Relaxed structures: Rb2MgZnF6

One point defect at a time was put into Rb2MgZnF6: Rb vacancy; Mg interstitial. The perfect cell has 30 atoms. Its lattice was held, and the atoms relaxed.

Rb2MgZnF6 (P4/mmm), relaxed in r2SCAN (VASP):
{"group": "P4/mmm", "cell": {"a": 5.773, "c": 4.078}, "sites": [["F", "1b", 0, 0, 0.5], ["F", "1d", 0.5, 0.5, 0.5], ["F", "4j", 0.2465, 0.2465, 0], ["Mg", "1a", 0, 0, 0], ["Rb", "2e", 0, 0.5, 0.5], ["Zn", "1c", 0.5, 0.5, 0]]}

Rb2MgZnF6 (P4/mmm), relaxed in PBEsol (GPAW):
{"group": "P4/mmm", "cell": {"a": 5.777, "c": 4.084}, "sites": [["F", "1b", 0, 0, 0.5], ["F", "1d", 0.5, 0.5, 0.5], ["F", "4j", 0.2476, 0.2476, 0], ["Mg", "1a", 0, 0, 0], ["Rb", "2e", 0, 0.5, 0.5], ["Zn", "1c", 0.5, 0.5, 0]]}

A neutral Rb vacancy in Rb2MgZnF6 (P4/mmm), 30-atom cell, spin-polarized, relaxed in r2SCAN (VASP):
29
Lattice="5.7732 0 4.0778 0 5.7732 4.0778 -5.7732 -5.7732 4.0778" pbc="T T T"
Mg 0 0 0
F -2.887 -2.887 2.039
F -0.001 -0.057 2.028
Rb 2.887 0 2.039
Mg 0.006 0.042 4.039
F -4.303 -4.358 4.051
Zn -2.928 -2.891 4.112
F -1.445 -1.452 4.084
F 1.441 -1.445 4.071
F -1.47 1.414 4.107
F 1.467 1.417 4.113
Zn 2.887 2.887 4.078
F 1.479 4.333 4.111
F -2.863 -2.89 6.131
Rb 0.011 -2.874 6.142
Rb -2.908 -0.02 6.116
F 0 0 6.117
Rb 2.908 0.02 6.117
Rb -0.011 2.874 6.092
F 2.863 2.89 6.102
F -1.479 -4.333 8.123
F -1.467 -1.417 8.12
F 1.47 -1.414 8.127
F 1.445 1.452 8.149
Zn 2.928 2.891 8.122
Mg -0.006 -0.042 8.194
F -1.441 1.445 8.162
F 4.303 4.358 8.182
F 0.001 0.057 10.206

A neutral Rb vacancy in Rb2MgZnF6 (P4/mmm), 30-atom cell, spin-polarized, relaxed in PBEsol (GPAW):
29
Lattice="5.7768 0 4.0845 0 5.7768 4.0845 -5.7768 -5.7768 4.0845" pbc="T T T"
Mg 0 0 0
F -2.888 -2.888 2.042
F 0 -0.061 2.034
Rb 2.888 0 2.042
F -4.295 -4.358 4.049
Mg 0.005 0.04 4.049
Zn -2.923 -2.893 4.112
F -1.448 -1.459 4.089
F 1.446 -1.451 4.084
F -1.482 1.416 4.124
F 1.479 1.423 4.126
Zn 2.888 2.888 4.084
F 1.484 4.335 4.12
F -2.857 -2.894 6.131
Rb -2.914 -0.027 6.126
F 0 0 6.127
Rb 2.914 0.027 6.128
Rb -0.009 2.878 6.099
F 2.857 2.894 6.123
Rb 0.009 -2.878 6.154
F -1.484 -4.335 8.133
F -1.479 -1.423 8.127
F 1.482 -1.416 8.13
Zn 2.923 2.893 8.141
Mg -0.005 -0.04 8.204
F -1.446 1.451 8.169
F 1.448 1.459 8.165
F 4.295 4.358 8.204
F 0 0.061 10.219

A neutral Mg interstitial in Rb2MgZnF6 (P4/mmm), 30-atom cell, relaxed in r2SCAN (VASP):
31
Lattice="5.7732 0 4.0778 0 5.7732 4.0778 -5.7732 -5.7732 4.0778" pbc="T T T"
F -0.309 -0.309 1.699
Rb 2.575 -0.12 2.158
Rb -0.12 2.575 2.158
F -3.15 -3.15 2.46
F 4.316 1.373 4.101
F 1.373 4.316 4.101
F -1.526 -1.526 4.223
F 1.152 -1.495 4.196
F -1.495 1.152 4.196
F 1.274 1.274 4.187
Zn 2.824 2.824 4.191
Mg -2.921 -2.921 4.339
F -4.295 -4.295 4.432
Mg -0.123 -0.123 4.388
F 2.762 2.762 6.124
F -2.926 -2.926 6.3
Rb -0.101 -2.764 6.346
Rb -2.764 -0.101 6.346
F -0.055 -0.055 6.369
Rb 2.67 0.037 6.396
Rb 0.037 2.67 6.396
F 4.824 4.824 7.024
F 1.38 1.38 8.154
F 1.389 -1.466 8.435
F -1.443 -1.443 8.391
F -1.466 1.389 8.435
Mg -0.037 -0.037 8.455
Zn 2.695 2.695 8.53
Zn 4.243 4.243 8.741
F 0.543 0.543 10.202
Mg 0.222 0.222 12.029

A neutral Mg interstitial in Rb2MgZnF6 (P4/mmm), 30-atom cell, relaxed in PBEsol (GPAW):
31
Lattice="5.7768 0 4.0845 0 5.7768 4.0845 -5.7768 -5.7768 4.0845" pbc="T T T"
F -0.313 -0.313 1.737
Rb 2.584 -0.121 2.163
Rb -0.121 2.584 2.163
F -3.159 -3.159 2.446
F 4.317 1.381 4.12
F 1.381 4.317 4.12
F -1.525 -1.525 4.219
F 1.169 -1.503 4.194
F -1.503 1.169 4.194
F 1.286 1.286 4.18
Zn 2.828 2.828 4.208
Mg -2.922 -2.922 4.339
Mg -0.121 -0.121 4.363
F -4.3 -4.3 4.463
F 2.765 2.765 6.143
F -2.918 -2.918 6.319
Rb -0.106 -2.765 6.351
Rb -2.765 -0.106 6.351
F -0.057 -0.057 6.367
Rb 2.663 0.043 6.403
Rb 0.043 2.663 6.403
F 4.816 4.816 7.043
F 1.381 1.381 8.157
F -1.452 -1.452 8.402
F 1.39 -1.468 8.44
F -1.468 1.39 8.44
Mg -0.042 -0.042 8.468
Zn 2.695 2.695 8.534
Zn 4.242 4.242 8.785
F 0.55 0.55 10.224
Mg 0.217 0.217 12.06
